Relaxed point defects in CaSO4 (P6222)

Each is one defect in a periodic cell, named by the atoms that it adds and removes. Nearby atoms may have rearranged, and its site needn't be the most stable one. Unless it was free, the lattice is the bulk crystal's, which may come from another functional.

O in place of one S atom (Ca18O73S17, charge -1, atomic moments summing to 0.8 μB), loosely relaxed in r2SCAN:
108
Lattice="10.4807 6.051 0 0 12.1021 0 0 0 12.56" pbc="T T T"
Ca 6.968 6.061 0.022
Ca 10.457 12.104 0
O 2.04 10.131 0.105
O 4.973 13.983 0.126
O 5.509 4.181 0.187
O 1.469 7.855 0.177
O 8.416 7.959 0.178
O 8.988 10.244 0.158
Ca 3.406 12.112 0.193
S 1.754 9.024 1.027
S 5.25 15.103 1.036
S 8.696 9.11 1.056
O 2.018 12.864 1.847
O 4.12 3.261 1.947
O 2.889 8.734 1.923
O 0.618 9.36 1.904
O 7.556 9.431 1.932
O 6.404 14.797 1.903
O 9.823 8.811 1.95
Ca 1.73 2.97 2.076
Ca 8.747 15.146 2.085
O 0.827 5.242 2.243
O 7.822 5.239 2.24
Ca 5.21 9.138 2.175
O 6.136 6.888 2.276
O 4.38 11.349 2.296
O 9.61 12.932 2.258
S 6.976 6.044 3.144
S 10.477 12.118 3.134
O 3.683 12.098 3.308
O 6.142 5.195 4.011
O 0.842 6.903 4.005
O 7.825 6.853 4.041
O 9.648 11.292 4.036
Ca 1.792 9.151 4.132
Ca 8.727 9.08 4.189
O 2.878 11.244 4.153
O 4.64 12.715 4.199
Ca 5.246 15.014 4.152
O 2.886 3.253 4.327
O 7.629 14.824 4.333
O 9.895 15.471 4.343
O 0.592 2.704 4.375
O 4.111 8.67 4.386
O 6.372 9.346 4.406
S 1.752 2.994 5.232
S 8.762 15.136 5.222
S 5.235 8.997 5.279
O 2.025 1.869 6.141
O 1.503 4.171 6.093
O 5.534 7.84 6.141
O 9.053 13.986 6.097
O 8.466 16.267 6.122
O 4.939 10.11 6.195
Ca 3.553 12.079 6.246
Ca 0.025 6.045 6.256
Ca 7.003 6.027 6.278
O 5.555 4.164 6.43
O 1.469 7.92 6.441
O 8.423 7.943 6.441
O 2.034 10.21 6.418
O 9.018 10.227 6.444
O 4.984 13.981 6.438
S 1.747 9.074 7.31
S 8.725 9.082 7.326
S 5.261 15.129 7.316
O 4.121 3.343 8.192
O 2.876 8.771 8.212
O 9.86 8.758 8.204
O 0.607 9.396 8.191
O 7.594 9.402 8.22
O 6.391 14.818 8.213
Ca 1.756 3.028 8.341
Ca 5.227 9.089 8.416
Ca 8.74 15.136 8.365
O 0.816 5.233 8.515
O 7.836 5.24 8.544
O 2.641 12.932 8.538
O 9.618 12.936 8.514
O 6.142 6.881 8.563
O 4.331 11.284 8.551
S 6.992 6.057 9.437
S 3.484 12.117 9.433
S 10.463 12.116 9.401
O 6.16 5.224 10.323
O 0.83 6.891 10.277
O 7.837 6.883 10.32
O 2.641 11.293 10.313
O 9.614 11.304 10.293
O 4.329 12.954 10.294
Ca 5.219 3.019 10.471
O 2.873 3.477 10.545
Ca 1.756 9.095 10.455
Ca 8.728 9.094 10.475
O 0.614 2.799 10.558
O 7.602 14.819 10.623
O 9.868 15.467 10.617
O 4.109 8.794 10.658
O 6.376 9.43 10.683
S 1.757 3.11 11.441
S 8.735 15.148 11.505
S 5.236 9.1 11.563
O 2.078 1.951 12.269
O 1.448 4.226 12.353
O 5.521 7.937 12.419
O 9.036 14.011 12.393
O 8.439 16.29 12.387
O 4.941 10.224 12.467

O in place of one S atom (Ca18O73S17, charge -3, atomic moments summing to 0.9 μB), loosely relaxed in r2SCAN:
108
Lattice="10.4807 6.051 0 0 12.1021 0 0 0 12.56" pbc="T T T"
Ca 0.093 6.134 0.024
O 4.882 10.136 0.026
Ca 7.034 6.156 0.111
O 1.926 10.355 0.084
O 1.554 8.03 0.23
O 8.317 8.173 0.192
O 9.018 10.407 0.217
Ca 3.647 12.3 0.229
O 5.333 4.639 0.444
S 5.197 3.284 0.969
S 1.722 9.267 1.048
S 8.664 9.283 1.106
O 6.393 14.99 1.735
O 5.12 12.388 1.816
O 4.046 3.189 1.885
O 9.801 8.871 1.949
O 0.511 9.489 1.863
O 2.846 9.148 1.984
O 7.575 9.652 2.016
Ca 1.704 2.871 2.132
O 2.097 12.7 2.126
Ca 8.693 15.123 2.051
O 8.16 5.28 2.197
O 9.719 12.918 2.242
O 0.92 5.21 2.265
O 6.487 6.942 2.308
Ca 5.247 10.409 2.676
S 0.081 6.047 3.137
S 7.29 6.048 3.135
O 2.869 12.072 3.136
Ca 5.245 13.789 3.585
O 6.487 5.153 3.963
O 0.918 6.884 4.013
O 9.715 11.28 4.031
O 8.157 6.816 4.076
Ca 1.703 9.222 4.142
Ca 8.694 9.072 4.221
O 2.07 11.498 4.16
O 2.854 2.927 4.293
O 7.571 14.539 4.258
O 9.797 15.32 4.323
O 0.514 2.613 4.406
O 4.047 8.913 4.384
O 6.393 9.219 4.536
O 5.099 11.81 4.458
S 1.724 2.826 5.224
S 8.66 14.91 5.166
S 5.197 8.818 5.3
O 5.336 7.461 5.82
O 1.566 4.067 6.036
Ca 3.622 11.903 6.049
O 9.015 13.787 6.057
O 8.314 16.021 6.079
O 1.913 1.739 6.194
Ca 7.03 5.937 6.161
Ca 0.093 5.959 6.25
O 4.877 14.053 6.256
O 4.993 9.74 6.436
O 2.06 10.109 6.448
O 5.48 4.271 6.477
O 1.468 7.827 6.53
O 8.291 7.966 6.549
O 9.019 10.211 6.495
S 5.18 3.04 7.178
S 1.727 9.01 7.364
S 8.673 9.097 7.401
O 4.049 3.284 8.119
O 6.312 14.744 8.076
O 0.55 9.378 8.176
Ca 1.722 2.961 8.318
O 2.816 8.729 8.321
O 9.818 8.736 8.257
O 7.585 9.491 8.319
Ca 8.667 15.065 8.297
O 0.862 5.207 8.541
O 7.853 5.242 8.505
O 4.316 11.304 8.506
O 9.657 12.905 8.522
O 6.166 6.91 8.567
Ca 5.195 9.093 8.609
O 2.618 12.951 8.578
S 0.02 6.047 9.416
S 7.006 6.049 9.414
S 3.462 12.099 9.416
Ca 5.194 3.007 10.223
O 6.168 5.187 10.263
O 0.865 6.885 10.29
O 7.853 6.856 10.322
O 2.619 11.248 10.256
O 9.659 11.292 10.314
O 4.32 12.893 10.323
O 2.815 3.365 10.517
Ca 1.723 9.135 10.518
Ca 8.669 9.133 10.536
O 7.585 14.709 10.513
O 9.819 15.458 10.577
O 0.551 2.713 10.662
O 4.05 8.816 10.715
O 6.313 9.456 10.758
S 8.672 15.099 11.433
S 1.727 3.08 11.474
S 5.183 9.052 11.656
O 1.467 4.26 12.312
O 5.483 7.816 12.348
O 9.014 13.981 12.336
O 8.293 16.229 12.286
O 2.063 1.979 12.387
O 4.994 14.461 12.396

O in place of one S atom (Ca18O73S17, charge -5, atomic moments summing to 0.9 μB), loosely relaxed in r2SCAN:
108
Lattice="10.4807 6.051 0 0 12.1021 0 0 0 12.56" pbc="T T T"
O 1.807 10.275 0.035
Ca 0.015 6.105 0.058
Ca 7.05 6.162 0.117
O 8.441 8.031 0.123
O 1.478 7.951 0.236
O 9.121 10.259 0.172
Ca 4.053 12.42 0.151
O 5.267 4.77 0.456
S 5.199 3.405 0.972
S 1.64 9.214 1.029
S 8.84 9.109 1.068
O 6.409 15.169 1.731
O 10.035 8.674 1.789
O 5.37 12.403 1.766
O 2.437 12.538 1.787
O 4.055 3.24 1.869
O 2.772 9.1 1.944
O 0.437 9.434 1.852
O 7.802 9.445 2.023
Ca 8.664 15.083 2.073
Ca 1.824 2.55 2.222
O 8.328 5.29 2.191
O 0.839 5.155 2.253
O 6.55 6.843 2.316
O 9.667 12.893 2.265
Ca 4.372 10.868 3.02
S 0.03 5.995 3.141
S 7.422 6.011 3.131
O 2.93 12.867 3.086
Ca 5.337 13.698 3.549
O 6.689 5.071 3.972
O 0.872 6.814 4.029
O 9.649 11.246 4.039
O 8.251 6.834 4.061
Ca 8.58 9.127 4.23
Ca 1.685 9.182 4.202
O 2.37 11.156 4.299
O 7.571 14.531 4.27
O 2.715 3.282 4.357
O 3.98 8.709 4.371
O 9.79 15.305 4.353
O 0.433 2.615 4.486
O 6.31 9.161 4.475
O 5.182 11.939 4.729
S 5.165 8.652 5.234
S 8.648 14.9 5.183
S 1.639 2.941 5.27
O 5.386 7.271 5.667
Ca 3.56 11.936 6.046
Ca 7.13 5.952 6.138
O 8.984 13.779 6.081
O 8.312 16.009 6.104
O 1.968 1.831 6.181
O 1.362 4.1 6.176
O 4.86 14.266 6.17
Ca 0.004 5.966 6.263
O 4.937 9.484 6.433
O 8.256 8.003 6.547
O 8.93 10.26 6.53
O 5.495 4.456 6.562
O 1.434 7.757 6.604
O 2.05 10.041 6.605
S 5.163 3.175 7.152
S 8.629 9.124 7.416
S 1.714 8.92 7.461
O 4.025 3.378 8.098
O 6.282 14.817 8.054
O 9.789 8.751 8.247
Ca 1.711 2.98 8.32
O 0.535 9.265 8.291
Ca 8.638 15.049 8.305
O 2.796 8.59 8.415
O 7.554 9.482 8.357
O 7.899 5.251 8.494
O 6.204 6.915 8.538
O 4.331 11.285 8.474
O 9.546 12.882 8.525
O 0.775 5.212 8.587
Ca 5.166 9.069 8.613
O 2.628 12.943 8.576
S 7.032 6.053 9.389
S 3.493 12.085 9.391
S 10.395 12.099 9.439
Ca 5.183 3.04 10.167
O 6.186 5.188 10.225
O 0.732 6.905 10.311
O 7.872 6.851 10.308
O 2.683 11.228 10.252
O 9.541 11.297 10.326
O 4.381 12.904 10.254
O 2.862 3.435 10.418
O 7.563 14.69 10.491
O 0.608 2.772 10.606
Ca 1.721 9.092 10.554
Ca 8.687 9.111 10.553
O 9.786 15.458 10.602
O 4.063 8.692 10.707
O 6.305 9.431 10.74
S 1.782 3.204 11.409
S 8.63 15.093 11.435
S 5.175 9.033 11.649
O 1.514 4.45 12.12
O 8.953 13.981 12.349
O 8.224 16.227 12.266
O 2.152 2.159 12.354
O 5.527 7.842 12.394
O 5.071 14.6 12.365
O 4.808 10.142 12.498

Ca in place of one O atom (Ca19O71S18, charge +2), loosely relaxed in r2SCAN:
108
Lattice="10.4807 6.051 0 0 12.1021 0 0 0 12.56" pbc="T T T"
O 1.999 10.328 0.111
O 5.009 13.99 0.118
O 5.491 4.197 0.24
O 8.416 7.861 0.165
O 1.285 8.081 0.226
O 9.243 10.069 0.256
S 1.636 9.25 1.041
S 5.234 15.103 1.049
S 8.833 8.928 1.085
O 4.082 3.217 1.949
O 9.959 8.419 1.931
O 0.478 9.701 1.882
Ca 8.654 14.961 1.943
O 2.73 8.906 1.967
O 7.76 9.335 2.009
O 6.36 14.792 1.957
Ca 1.778 3.12 2.074
Ca 5.219 9.192 2.103
O 3.973 11.455 2.116
O 9.64 12.893 2.221
O 0.881 5.24 2.274
O 8.107 5.201 2.275
O 6.399 6.874 2.268
S 3.179 12.368 3.017
S 7.21 6.038 3.142
S 0.022 6.074 3.134
Ca 10.299 17.981 3.199
O 2.084 11.502 3.717
O 6.374 5.232 4.025
O 8.154 6.825 4.006
O 0.832 6.955 3.986
O 9.69 11.298 4.041
O 4.118 12.779 4.128
Ca 1.811 9.069 4.22
Ca 5.238 15.033 4.19
O 0.576 2.455 4.333
O 2.812 3.255 4.319
O 4.111 8.898 4.304
Ca 8.714 9.191 4.282
O 6.401 9.381 4.32
O 7.755 14.861 4.268
O 9.938 15.818 4.343
S 1.697 2.902 5.22
S 5.26 9.1 5.217
S 8.82 15.276 5.194
O 1.327 4.062 6.037
O 5.487 7.902 6.035
O 9.258 14.141 6.009
O 2.035 1.816 6.147
O 5.034 10.218 6.138
O 8.404 16.338 6.115
Ca 0.056 6.065 6.301
Ca 3.56 12.093 6.33
O 5.498 4.18 6.367
Ca 6.94 6.069 6.352
O 1.557 7.925 6.433
O 2.097 10.22 6.394
O 4.974 13.988 6.396
O 8.411 7.981 6.457
O 9.006 10.265 6.494
S 5.245 3.044 7.276
S 1.804 9.087 7.306
S 8.727 9.106 7.366
O 6.395 14.855 8.142
O 4.109 3.341 8.165
O 2.924 8.809 8.22
O 9.874 8.762 8.224
O 0.648 9.414 8.156
O 7.608 9.407 8.272
Ca 8.767 15.134 8.35
Ca 1.754 2.993 8.398
Ca 5.268 9.073 8.414
O 0.892 5.217 8.53
O 7.822 5.227 8.528
O 6.138 6.874 8.539
O 4.41 11.277 8.498
O 2.718 12.919 8.516
O 9.686 12.917 8.527
S 0.048 6.041 9.416
S 6.985 6.045 9.42
S 3.569 12.094 9.386
O 6.138 5.223 10.305
O 0.886 6.871 10.304
O 7.829 6.861 10.308
O 2.729 11.267 10.27
O 9.69 11.262 10.304
O 4.425 12.911 10.265
Ca 1.747 9.095 10.444
Ca 5.259 15.126 10.411
Ca 8.771 9.054 10.494
O 7.595 14.779 10.536
O 9.862 15.42 10.606
O 0.637 2.63 10.715
O 2.914 3.226 10.65
O 4.108 8.756 10.691
O 6.397 9.328 10.697
S 8.709 15.071 11.451
S 1.791 2.962 11.564
S 5.251 9.041 11.571
O 8.975 13.903 12.315
O 1.545 4.144 12.416
Ca 3.6 12.082 12.406
O 8.388 16.189 12.365
O 2.082 1.844 12.5
Ca 0.048 6.031 12.523
Ca 6.962 6.028 12.497
O 5.503 7.905 12.479
O 4.993 10.203 12.456

Ca in place of one O atom (Ca19O71S18, charge +4), loosely relaxed in r2SCAN:
108
Lattice="10.4807 6.051 0 0 12.1021 0 0 0 12.56" pbc="T T T"
O 5.283 13.817 0.01
O 1.961 10.421 0.068
O 8.367 7.815 0.157
O 9.298 9.985 0.282
O 1.251 8.181 0.382
O 4.982 3.962 0.873
S 8.836 8.852 1.083
S 1.606 9.415 1.076
S 5.282 14.693 1.15
O 9.961 8.255 1.892
O 0.448 9.946 1.882
O 4.312 11.784 1.911
Ca 1.661 3.133 2.046
O 2.704 9.194 2.043
O 7.798 9.273 2.035
Ca 8.703 14.986 1.994
Ca 5.291 9.035 2.086
O 3.966 14.231 2.092
O 6.351 14.478 2.104
O 0.774 5.192 2.269
O 8.049 5.198 2.268
O 6.343 6.855 2.267
O 9.674 12.969 2.305
O 2.241 12.724 2.768
S 3.694 12.737 2.784
Ca 10.266 6.034 2.953
S 7.187 6.057 3.15
S 10.468 12.097 3.178
O 8.162 6.856 3.944
O 0.889 6.818 4.048
O 6.37 5.28 4.074
O 9.607 11.315 4.069
O 4.295 12.83 4.082
O 2.858 3.296 4.243
O 0.582 2.601 4.267
Ca 1.785 8.871 4.294
O 4.094 8.892 4.3
Ca 8.696 9.216 4.35
O 6.387 9.323 4.292
O 7.781 14.947 4.282
O 9.992 15.833 4.334
Ca 5.373 3.135 4.362
S 1.742 2.925 5.156
S 5.251 9.094 5.212
S 8.874 15.329 5.204
O 2.064 1.747 5.964
O 9.282 14.175 6.006
O 1.428 4.033 6.067
O 5.468 7.921 6.067
O 5.048 10.253 6.083
O 8.469 16.393 6.128
O 2.1 10.226 6.335
Ca 3.615 12.106 6.35
O 5.542 4.224 6.435
Ca 0.058 6.051 6.36
Ca 6.981 6.111 6.431
O 4.981 14.039 6.355
O 1.547 7.932 6.471
O 8.426 7.985 6.468
O 9.023 10.263 6.545
S 5.258 3.052 7.29
S 1.798 9.128 7.302
S 8.736 9.095 7.401
O 0.641 9.478 8.141
O 6.398 14.809 8.143
O 4.114 3.327 8.164
O 2.915 8.873 8.217
O 9.877 8.74 8.259
O 7.603 9.371 8.298
Ca 1.74 3.026 8.389
Ca 5.259 9.045 8.428
O 4.399 11.276 8.437
O 2.705 12.931 8.418
Ca 8.781 15.134 8.362
O 0.893 5.233 8.573
O 7.754 5.173 8.594
O 6.071 6.82 8.615
O 9.687 12.932 8.562
S 3.528 12.088 9.293
S 0.034 6.046 9.457
S 6.925 5.995 9.489
O 2.67 11.263 10.157
O 4.369 12.901 10.197
O 9.679 11.255 10.335
Ca 5.269 15.054 10.285
O 6.086 5.157 10.387
O 7.771 6.81 10.373
O 0.857 6.882 10.362
Ca 1.681 9.103 10.434
Ca 8.766 9.023 10.496
O 7.57 14.637 10.524
O 2.964 3.288 10.634
O 0.693 2.643 10.715
O 4.046 8.754 10.704
O 6.35 9.288 10.714
O 9.775 15.471 10.708
S 1.85 2.995 11.547
S 8.616 15.006 11.485
S 5.199 9.001 11.578
Ca 3.566 12.014 12.195
O 1.586 4.156 12.425
O 8.949 13.872 12.369
O 8.125 16.071 12.406
O 2.198 1.875 12.472
Ca 0.045 6.035 12.549
Ca 6.9 6.012 12.516
O 5.438 7.846 12.475
O 4.952 10.144 12.496

Ca in place of one O atom (Ca19O71S18, charge -4), relaxed in r2SCAN:
108
Lattice="10.4807 6.051 0 0 12.1021 0 0 0 12.56" pbc="T T T"
O 1.413 7.815 0.184
O 8.444 8.035 0.249
O 9.082 10.277 0.211
O 2.36 9.951 0.318
O 4.887 14.157 0.255
S 5.241 3.273 0.992
S 0.958 12.628 1.01
S 1.787 8.893 1.133
S 8.686 9.189 1.14
Ca 3.674 12.104 1.331
O 4.193 3.874 1.822
O 0.575 9.318 1.878
O 7.492 9.562 1.898
O 6.369 15.052 1.908
Ca 8.686 14.937 2.027
O 2.762 8.391 2.116
O 9.735 8.926 2.122
Ca 1.965 2.73 2.223
O 6.585 6.835 2.245
Ca 5.18 9.041 2.228
O 0.839 5.157 2.259
O 9.608 12.832 2.275
O 8.167 5.078 2.39
O 4.62 10.918 2.878
S 0.013 5.968 3.148
O 3.687 13.629 3.11
S 7.328 6 3.186
Ca 0.088 11.688 3.21
Ca 5 3.037 3.978
O 0.82 6.808 4.043
O 8.281 6.772 4.034
O 6.403 5.311 4.088
O 9.635 11.223 4.057
O 1.788 11.073 4.185
O 9.802 15.425 4.227
Ca 1.856 8.98 4.343
Ca 8.759 9.105 4.264
O 7.542 14.745 4.324
O 0.653 2.637 4.427
O 2.761 3.775 4.45
O 4.153 8.445 4.492
O 6.466 8.934 4.451
Ca 3.711 11.951 4.607
S 8.696 15.094 5.155
S 1.771 3.099 5.296
S 5.281 8.873 5.328
O 5.066 10.143 6.017
O 9.068 13.979 6.04
O 8.451 16.25 6.043
O 2.298 1.978 6.061
O 5.131 13.986 6.137
O 1.278 4.093 6.285
Ca 10.432 12.046 6.315
O 5.544 4.203 6.429
Ca 6.99 6.019 6.357
O 5.498 7.843 6.377
O 8.458 7.876 6.538
O 8.968 10.17 6.491
O 1.501 7.656 6.647
O 2.31 9.877 6.581
S 5.353 15.023 7.147
S 8.73 9.036 7.409
S 1.855 8.836 7.472
O 6.53 14.709 7.989
O 4.23 3.078 8.085
O 9.887 8.746 8.27
O 0.681 9.278 8.265
O 7.612 9.358 8.302
Ca 8.815 15.12 8.321
Ca 1.846 2.912 8.359
O 9.437 12.861 8.437
O 7.958 5.244 8.504
O 2.898 8.46 8.457
Ca 5.205 9.156 8.472
O 0.725 5.255 8.59
O 6.273 6.894 8.594
O 4.358 11.256 8.645
O 2.561 12.878 8.645
S 7.12 6.041 9.431
S 10.314 12.143 9.4
S 3.454 12.069 9.483
O 0.571 7.041 10.23
O 3.029 3.7 10.3
O 6.293 5.185 10.279
O 7.989 6.833 10.328
O 2.633 11.193 10.325
O 9.464 11.339 10.302
O 4.288 12.948 10.33
Ca 5.214 15.023 10.417
O 7.626 14.824 10.548
O 0.805 2.983 10.636
Ca 1.839 9.104 10.609
Ca 8.894 9.063 10.593
O 4.22 8.795 10.704
O 6.505 9.357 10.747
O 9.878 15.505 10.654
S 1.95 3.643 11.328
S 8.721 15.154 11.479
S 5.345 9.071 11.624
O 1.603 5.007 11.703
O 5.582 7.855 12.44
O 8.959 13.985 12.358
O 8.402 16.254 12.394
O 2.392 2.915 12.481
O 5.65 4.267 12.538
Ca 7.132 6.113 12.534
O 5.093 10.177 12.535
Ca 10.379 12.163 12.553

Ca in place of one O atom (Ca19O71S18, charge +3, atomic moments summing to 0.7 μB), loosely relaxed in r2SCAN:
108
Lattice="10.4807 6.051 0 0 12.1021 0 0 0 12.56" pbc="T T T"
O 1.985 10.408 0.136
O 5.062 13.947 0.113
O 8.427 7.827 0.17
O 5.427 4.18 0.28
O 1.277 8.15 0.257
O 9.247 10.044 0.264
S 8.829 8.902 1.084
S 1.632 9.325 1.061
S 5.228 15.057 1.059
O 9.952 8.397 1.947
O 0.479 9.771 1.917
Ca 8.656 14.969 1.934
O 4.056 3.079 1.963
Ca 1.741 3.214 2.043
O 2.736 8.999 1.99
O 7.746 9.299 2.002
O 6.357 14.797 1.98
Ca 5.28 9.015 2.074
O 4.039 11.563 2.053
O 0.884 5.295 2.237
O 9.614 12.909 2.242
O 8.086 5.209 2.29
O 6.352 6.845 2.25
S 7.169 6.032 3.142
S 0.008 6.081 3.127
S 3.384 12.305 3.124
Ca 10.235 5.941 3.201
O 2.135 11.668 3.63
O 6.332 5.237 4.032
O 8.103 6.838 3.993
O 0.816 6.944 4.001
O 9.707 11.263 4.018
Ca 1.776 9.009 4.238
O 4.306 12.661 4.198
Ca 5.297 15.145 4.219
O 0.538 2.347 4.318
O 2.789 3.092 4.274
O 4.093 8.977 4.292
Ca 8.699 9.2 4.295
O 6.392 9.364 4.299
O 7.776 14.904 4.258
O 9.96 15.87 4.363
S 1.67 2.789 5.199
S 5.252 9.128 5.209
S 8.835 15.312 5.196
O 1.321 3.972 5.988
O 5.441 7.922 6.023
O 9.272 14.17 6.001
O 2.007 1.708 6.13
O 5.068 10.257 6.125
O 8.397 16.361 6.121
Ca 0.063 6.054 6.306
O 5.484 4.219 6.383
Ca 6.934 6.099 6.373
O 1.562 7.937 6.429
O 2.112 10.231 6.36
Ca 3.603 12.091 6.442
O 4.957 14.031 6.374
O 8.4 7.997 6.452
O 9.002 10.276 6.497
S 5.228 3.071 7.279
S 1.807 9.11 7.292
S 8.721 9.116 7.368
O 0.649 9.445 8.134
O 6.378 14.87 8.14
O 4.09 3.352 8.166
O 2.925 8.842 8.208
O 9.868 8.768 8.223
O 7.601 9.412 8.274
Ca 8.765 15.138 8.345
Ca 1.74 2.985 8.402
Ca 5.269 9.059 8.42
O 0.911 5.219 8.52
O 7.815 5.229 8.533
O 6.126 6.871 8.543
O 4.431 11.269 8.513
O 2.741 12.919 8.52
O 9.706 12.923 8.521
S 0.063 6.041 9.409
S 6.977 6.045 9.424
S 3.586 12.092 9.391
O 6.128 5.218 10.306
O 0.899 6.869 10.304
O 7.812 6.864 10.314
O 2.741 11.269 10.27
O 9.71 11.255 10.295
O 4.445 12.907 10.264
Ca 1.733 9.098 10.437
Ca 5.261 15.133 10.408
Ca 8.764 9.053 10.488
O 7.59 14.771 10.531
O 9.855 15.422 10.6
O 0.636 2.596 10.727
O 2.914 3.189 10.657
O 4.091 8.757 10.694
O 6.38 9.34 10.707
S 8.703 15.065 11.444
S 1.788 2.943 11.569
S 5.236 9.028 11.573
Ca 3.621 12.088 12.328
O 8.976 13.9 12.309
O 1.54 4.141 12.399
O 8.374 16.178 12.364
O 2.087 1.844 12.535
Ca 0.046 6.045 12.507
Ca 6.946 5.993 12.474
O 5.498 7.873 12.46
O 4.97 10.162 12.495

Ca in place of one O atom (Ca19O71S18, charge +1, atomic moments summing to 0.3 μB), loosely relaxed in r2SCAN:
108
Lattice="10.4807 6.051 0 0 12.1021 0 0 0 12.56" pbc="T T T"
O 2.027 10.222 0.09
O 5.006 13.988 0.117
O 5.492 4.198 0.225
O 8.392 7.987 0.187
O 9.041 10.248 0.159
O 1.309 7.991 0.252
S 1.677 9.167 1.048
S 5.23 15.108 1.045
S 8.669 9.143 1.059
O 4.074 3.218 1.938
O 7.514 9.526 1.885
O 0.553 9.616 1.923
O 6.369 14.811 1.946
Ca 1.698 2.917 2.031
O 2.792 8.832 1.954
O 9.76 8.816 2.005
Ca 8.696 14.985 1.985
Ca 5.17 9.241 2.103
O 3.991 11.422 2.136
O 9.697 12.895 2.229
O 0.9 5.187 2.275
O 8.181 5.202 2.301
O 6.46 6.862 2.254
S 0.071 6.047 3.13
S 7.28 6.046 3.146
S 3.285 12.362 3.099
Ca 0.002 12.002 3.224
O 2.258 11.498 3.92
O 6.444 5.247 4.041
O 0.902 6.91 3.984
O 8.197 6.869 3.996
O 9.708 11.307 4.048
Ca 1.83 9.055 4.21
Ca 8.702 9.214 4.224
O 4.339 12.717 4.164
Ca 5.246 14.993 4.18
O 2.796 3.169 4.295
O 4.116 8.853 4.325
O 7.74 14.834 4.287
O 9.958 15.698 4.343
O 0.536 2.423 4.353
O 6.397 9.369 4.352
S 1.682 2.862 5.209
S 5.261 9.058 5.239
S 8.828 15.221 5.2
O 1.343 4.045 6.011
O 5.498 7.853 6.044
O 9.214 14.081 6.04
O 8.447 16.308 6.115
O 2.015 1.789 6.155
O 5.018 10.161 6.177
Ca 0.059 6.046 6.274
Ca 6.984 6.052 6.337
Ca 3.553 12.063 6.289
O 5.521 4.167 6.364
O 1.542 7.901 6.44
O 8.399 7.984 6.45
O 2.093 10.191 6.415
O 4.966 13.981 6.422
O 8.994 10.269 6.47
S 5.244 3.043 7.284
S 1.797 9.057 7.317
S 8.715 9.113 7.346
O 4.108 3.364 8.163
O 2.916 8.765 8.229
O 9.864 8.778 8.205
O 0.644 9.382 8.174
O 6.387 14.86 8.166
O 7.599 9.421 8.257
Ca 1.748 2.997 8.364
Ca 5.26 9.066 8.422
Ca 8.76 15.121 8.356
O 0.89 5.224 8.502
O 7.854 5.227 8.543
O 6.168 6.87 8.545
O 4.383 11.273 8.525
O 2.682 12.915 8.51
O 9.683 12.92 8.508
S 0.044 6.042 9.394
S 7.012 6.047 9.432
S 3.525 12.096 9.394
O 6.166 5.224 10.316
O 0.881 6.866 10.287
O 7.852 6.868 10.321
O 2.681 11.264 10.272
O 9.684 11.262 10.273
O 4.357 12.927 10.283
Ca 5.24 3.031 10.434
Ca 1.745 9.078 10.454
Ca 8.755 9.077 10.485
O 0.642 2.666 10.63
O 2.894 3.366 10.593
O 7.587 14.777 10.563
O 9.855 15.411 10.611
O 4.101 8.737 10.669
O 6.376 9.34 10.683
S 1.78 3.023 11.495
S 8.705 15.081 11.471
S 5.231 9.049 11.561
O 8.978 13.922 12.344
O 2.124 1.895 12.385
O 1.466 4.156 12.385
O 4.944 10.217 12.422
O 8.393 16.209 12.37
Ca 0.029 6.034 12.527
Ca 6.999 6.062 12.532
O 5.495 7.921 12.474
Ca 3.488 12.09 12.463

Ca in place of one O atom (Ca19O71S18, charge -3, atomic moments summing to 0.6 μB), loosely relaxed in r2SCAN:
108
Lattice="10.4807 6.051 0 0 12.1021 0 0 0 12.56" pbc="T T T"
O 2.18 2.786 0.014
O 1.448 7.905 0.142
O 8.509 7.979 0.21
O 9.195 10.213 0.243
O 4.818 14.177 0.27
O 2.279 10.1 0.352
S 0.889 12.454 0.894
S 5.205 3.289 0.999
S 1.771 8.97 1.126
S 8.812 9.094 1.129
Ca 3.812 12.114 1.359
O 4.162 3.901 1.832
O 0.544 9.326 1.879
O 6.337 15.06 1.906
O 7.664 9.462 1.966
Ca 8.674 14.931 2.03
O 2.777 8.484 2.083
O 9.897 8.735 2.058
O 6.592 6.815 2.23
Ca 5.253 9.073 2.235
Ca 2.032 2.807 2.308
O 0.875 5.146 2.258
O 9.643 12.824 2.259
O 8.197 5.076 2.41
O 4.774 10.987 2.875
S 0.04 5.962 3.139
O 3.673 13.623 3.092
S 7.333 5.992 3.183
Ca 0.058 11.744 3.386
Ca 5.024 3.04 4.003
O 0.838 6.805 4.037
O 8.277 6.78 4.031
O 1.872 11.087 4
O 9.664 11.206 4.037
O 6.404 5.305 4.081
Ca 8.757 9.109 4.242
Ca 1.849 8.986 4.312
O 7.571 14.763 4.308
O 9.828 15.474 4.261
O 0.658 2.573 4.424
O 2.753 3.732 4.477
O 4.151 8.489 4.453
O 6.471 8.937 4.458
Ca 3.765 11.939 4.601
S 8.707 15.116 5.166
S 1.757 3.052 5.32
S 5.273 8.88 5.317
O 5.056 10.146 6.017
O 9.071 13.991 6.037
O 2.279 1.934 6.089
O 8.437 16.262 6.058
O 5.096 13.971 6.155
O 1.245 4.051 6.285
Ca 10.442 12.05 6.321
O 5.528 4.185 6.395
Ca 6.959 6.026 6.363
O 5.46 7.835 6.352
O 8.444 7.877 6.523
O 2.231 9.94 6.52
O 8.957 10.174 6.474
O 1.494 7.693 6.623
S 5.326 15.025 7.148
S 1.824 8.892 7.432
S 8.717 9.04 7.391
O 6.499 14.716 7.998
O 4.206 3.116 8.086
O 0.654 9.31 8.243
O 9.87 8.75 8.258
O 7.597 9.363 8.285
Ca 8.796 15.123 8.327
Ca 1.826 2.906 8.388
O 2.888 8.549 8.406
O 9.471 12.869 8.444
O 7.921 5.246 8.501
Ca 5.197 9.166 8.459
O 0.743 5.244 8.601
O 6.233 6.897 8.585
O 4.342 11.25 8.644
O 2.576 12.902 8.674
S 7.083 6.047 9.423
S 10.339 12.145 9.408
S 3.466 12.074 9.497
O 0.613 7.033 10.237
O 6.259 5.192 10.278
O 7.949 6.845 10.318
O 2.633 11.215 10.346
O 9.482 11.355 10.317
O 4.328 12.928 10.34
O 3.004 3.53 10.421
Ca 5.224 15.011 10.398
Ca 8.842 9.089 10.542
O 0.733 2.944 10.646
Ca 1.827 9.13 10.568
O 7.619 14.82 10.553
O 4.203 8.814 10.726
O 9.87 15.507 10.653
O 6.485 9.401 10.753
S 1.875 3.548 11.386
S 8.715 15.153 11.481
S 5.332 9.101 11.634
O 1.61 4.935 11.738
O 8.963 13.987 12.362
O 8.39 16.253 12.396
O 5.617 4.271 12.541
Ca 7.09 6.106 12.502
O 5.594 7.894 12.456
Ca 10.423 12.185 12.545
O 5.075 10.203 12.555
